Relaxed surfaces of Hf11N10Sn2 (P-6m2)

Miller indices refer to the conventional cell with roughly a = 3.2 Å, c = 34.3 Å. A slab's termination, or an adsorbate's site, needn't be the most stable one. Unless it was free, the lattice is the bulk crystal's, which may come from another functional.

A (0001) slab (11 Hf, 10 N and 2 Sn atoms), relaxed in r2SCAN:
23
Lattice="3.1835 0 0 -1.5918 2.757 0 0 0 46.3424" pbc="T T F"
Sn 0 0 7.352
Hf 1.592 0.919 9.911
N 0 1.838 11.117
Hf 0 0 12.491
N 0 1.838 13.912
Hf 1.592 0.919 15.188
N 0 0 16.435
Hf 0 1.838 17.833
N 0 0 19.245
Hf 1.592 0.919 20.51
N 0 1.838 21.764
Hf 0 0 23.171
N 0 1.838 24.578
Hf 1.592 0.919 25.832
N 0 0 27.097
Hf 0 1.838 28.509
N 0 0 29.907
Hf 1.592 0.919 31.154
N 0 1.838 32.43
Hf 0 0 33.851
N 0 1.838 35.225
Hf 1.592 0.919 36.432
Sn 0 0 38.99

A (10-10) slab (44 Hf, 40 N and 8 Sn atoms), relaxed in r2SCAN with the first 46 atoms held:
92
Lattice="3.1835 0 0 0 34.2557 0 0 0 26.947" pbc="T T F"
N 0 1.408 11.176
Hf 0 5.334 11.176
N 0 9.253 11.176
N 0 12.035 11.176
N 0 22.221 11.176
N 0 25.003 11.176
Hf 0 28.922 11.176
N 0 32.847 11.176
Hf 1.592 2.663 12.095
Hf 1.592 7.991 12.095
Hf 1.592 13.311 12.095
Hf 1.592 20.945 12.095
Hf 1.592 26.265 12.095
Hf 1.592 31.593 12.095
Hf 0 0 13.014
N 0 3.923 13.014
N 0 6.734 13.014
Hf 0 10.682 13.014
Sn 0 15.671 13.014
Sn 0 18.585 13.014
Hf 0 23.573 13.014
N 0 27.521 13.014
N 0 30.333 13.014
N 1.592 1.408 13.933
Hf 1.592 5.334 13.933
N 1.592 9.253 13.933
N 1.592 12.035 13.933
N 1.592 22.221 13.933
N 1.592 25.003 13.933
Hf 1.592 28.922 13.933
N 1.592 32.847 13.933
Hf 0 2.663 14.852
Hf 0 7.991 14.852
Hf 0 13.311 14.852
Hf 0 20.945 14.852
Hf 0 26.265 14.852
Hf 0 31.593 14.852
Hf 1.592 0 15.771
N 1.592 3.923 15.771
N 1.592 6.734 15.771
Hf 1.592 10.682 15.771
Sn 1.592 15.671 15.771
Sn 1.592 18.585 15.771
Hf 1.592 23.573 15.771
N 1.592 27.521 15.771
N 1.592 30.333 15.771
Hf 0 0 7.746
Hf 0 10.605 7.753
Hf 0 23.651 7.753
N 1.592 1.427 8.411
N 1.592 9.163 8.398
N 1.592 11.996 8.376
N 1.592 22.26 8.376
N 1.592 25.092 8.398
N 1.592 32.829 8.411
Hf 0 13.216 9.317
Hf 0 21.04 9.317
Hf 0 2.593 9.417
Hf 0 8.032 9.433
Hf 0 26.223 9.433
Hf 0 31.662 9.417
Sn 1.592 15.642 9.874
Sn 1.592 18.614 9.874
Hf 1.592 0 10.305
N 1.592 3.892 10.267
N 1.592 6.743 10.263
Hf 1.592 10.663 10.305
Hf 1.592 23.593 10.305
N 1.592 27.513 10.263
N 1.592 30.364 10.267
Hf 0 5.329 16.642
Hf 0 28.926 16.642
N 0 1.431 16.68
N 0 9.207 16.677
N 0 12.045 16.73
N 0 22.211 16.73
N 0 25.049 16.677
N 0 32.824 16.68
Hf 1.592 2.734 17.527
Hf 1.592 7.916 17.531
Hf 1.592 13.283 17.503
Hf 1.592 20.972 17.503
Hf 1.592 26.34 17.531
Hf 1.592 31.522 17.527
N 0 3.901 18.534
N 0 6.752 18.539
N 0 27.504 18.539
N 0 30.355 18.534
Sn 0 15.541 18.79
Sn 0 18.715 18.79
Hf 1.592 5.326 19.202
Hf 1.592 28.93 19.202

A (10-11) slab (44 Hf, 40 N and 8 Sn atoms), relaxed in r2SCAN with the first 39 atoms held:
92
Lattice="3.1835 0 0 1.5918 34.3665 0 0 0 28.1934" pbc="T T F"
Hf 1.592 20.508 11.869
N 3.184 32.447 11.908
Hf 3.184 10.206 11.962
N 1.592 0.888 12.134
Hf 1.592 25.811 12.296
Hf 1.592 4.8 12.449
Sn 3.184 15.178 12.362
Sn 3.184 18.082 12.596
Hf 1.592 31.123 12.724
N 1.592 8.707 12.763
N 1.592 11.48 12.987
Hf 3.184 23.055 12.996
Hf 3.184 2.064 13.151
N 3.184 26.99 13.313
N 3.184 29.792 13.538
Hf 3.184 7.375 13.578
N 1.592 21.633 13.804
Hf 3.184 33.703 13.853
Hf 3.184 12.678 14.005
N 1.592 24.406 14.027
N 1.592 3.247 14.168
Hf 1.592 28.313 14.341
N 1.592 6.049 14.393
Hf 3.184 20.287 14.617
Hf 1.592 9.985 14.71
N 1.592 32.225 14.656
N 3.184 0.667 14.882
Hf 3.184 25.59 15.044
Sn 1.592 14.957 15.11
Hf 3.184 4.579 15.197
Sn 1.592 17.861 15.344
N 3.184 8.486 15.512
Hf 3.184 30.901 15.472
N 3.184 11.259 15.735
Hf 1.592 22.834 15.744
Hf 1.592 1.843 15.899
N 1.592 26.769 16.061
Hf 1.592 7.154 16.326
N 1.592 29.571 16.287
Hf 3.184 23.586 7.728
N 1.592 22.138 8.238
N 1.592 24.953 8.511
Hf 3.184 34.139 8.6
Hf 3.184 20.906 9.104
N 1.592 32.665 9.144
N 3.184 1.138 9.38
Hf 1.592 10.382 9.45
Sn 1.592 18.335 9.569
Hf 3.184 26.005 9.615
N 3.184 8.881 9.977
Hf 3.184 31.421 10.051
N 3.184 11.731 10.2
Hf 1.592 23.312 10.289
Hf 1.592 2.217 10.479
N 1.592 27.213 10.553
N 1.592 30.052 10.779
Hf 1.592 7.655 10.92
N 3.184 21.871 11.045
Hf 1.592 33.926 11.152
Hf 1.592 12.849 11.269
N 3.184 24.658 11.254
N 3.184 3.444 11.429
Hf 3.184 28.551 11.525
N 3.184 6.296 11.648
N 3.184 21.408 16.589
Hf 1.592 12.508 16.724
Hf 1.592 33.473 16.682
N 3.184 24.231 16.762
N 3.184 3.021 16.924
Hf 3.184 28.097 17.043
N 3.184 5.827 17.151
Hf 1.592 20.103 17.252
N 3.184 31.979 17.421
Hf 3.184 9.741 17.504
N 1.592 0.463 17.649
Hf 1.592 25.446 17.719
Hf 1.592 4.355 17.903
Sn 3.184 14.815 18.148
Hf 1.592 30.604 18.142
N 1.592 8.212 18.261
Sn 3.184 17.806 18.395
N 1.592 11.021 18.501
Hf 3.184 1.701 18.584
N 3.184 26.523 18.82
Hf 3.184 6.857 18.999
N 3.184 29.36 19.049
Hf 3.184 12.164 19.381
Hf 1.592 27.886 19.596
N 1.592 2.782 19.68
N 1.592 5.617 19.913
Hf 3.184 4.147 20.457
Sn 1.592 14.134 21.105

A (10-12) slab (44 Hf, 40 N and 8 Sn atoms), relaxed in r2SCAN with the first 54 atoms held:
92
Lattice="3.1835 0 0 0 34.6967 0 0 0 30.076" pbc="T T F"
Hf 1.592 33.382 11.92
N 1.592 10.859 12.018
Hf 0 27.97 11.979
Sn 0 17.472 12.151
Hf 0 6.721 12.282
N 1.592 2.559 12.543
Hf 1.592 25.201 12.464
N 0 31.846 12.603
Hf 0 22.397 12.944
N 1.592 5.334 12.99
Hf 0 11.974 13.128
N 0 34.627 13.051
Hf 1.592 30.461 13.311
Hf 1.592 9.232 13.617
N 1.592 20.916 13.636
N 0 26.295 13.571
Hf 0 3.805 13.675
N 0 29.071 14.018
N 1.592 23.663 14.078
Hf 1.592 1.022 14.157
N 0 7.675 14.297
Hf 0 19.51 14.341
Sn 1.592 14.158 14.41
Hf 0 32.944 14.642
N 0 10.421 14.739
Hf 1.592 27.532 14.701
Sn 1.592 17.034 14.873
Hf 1.592 6.283 15.004
Hf 0 24.763 15.186
N 0 2.121 15.265
N 1.592 31.408 15.325
N 0 4.896 15.712
Hf 1.592 21.959 15.666
Hf 1.592 11.535 15.85
N 1.592 34.189 15.773
Hf 0 30.023 16.033
Hf 0 8.794 16.339
N 1.592 25.857 16.293
Hf 1.592 3.367 16.397
N 0 20.478 16.358
N 1.592 28.633 16.74
N 0 23.225 16.8
Hf 0 0.584 16.879
N 1.592 7.237 17.019
Sn 0 13.719 17.132
Hf 1.592 19.072 17.063
Hf 0 27.094 17.423
Hf 1.592 32.506 17.364
N 1.592 9.983 17.461
Sn 0 16.596 17.595
Hf 0 5.845 17.726
Hf 1.592 24.324 17.908
N 1.592 1.683 17.987
N 0 30.969 18.047
Hf 0 23.4 7.717
N 1.592 21.913 8.102
N 1.592 24.687 8.621
Hf 0 20.604 8.853
Sn 1.592 18.028 9.202
Hf 0 33.793 9.421
Hf 0 25.629 9.818
N 1.592 32.272 9.851
N 1.592 0.398 10.315
Hf 1.592 22.894 10.25
Hf 0 30.959 10.675
N 0 21.381 10.866
N 1.592 26.736 10.864
Hf 0 9.596 11.137
N 0 24.131 11.338
N 1.592 29.545 11.31
Hf 0 1.395 11.507
N 1.592 8.042 11.491
Hf 1.592 20.026 11.615
N 1.592 4.456 18.443
Hf 0 11.096 18.543
N 0 33.779 18.486
Hf 1.592 29.53 18.665
Hf 0 2.929 19.073
Hf 1.592 8.311 19.108
N 0 25.361 19.057
Hf 1.592 0.227 19.532
N 0 28.209 19.486
N 0 6.742 19.741
Hf 1.592 26.685 19.921
Sn 1.592 13.374 20.126
N 0 9.522 20.187
Hf 1.592 5.332 20.37
N 0 1.211 20.714
N 0 4.02 21.176
Hf 1.592 10.57 21.177
Hf 1.592 2.51 21.601
Sn 0 12.027 23.283
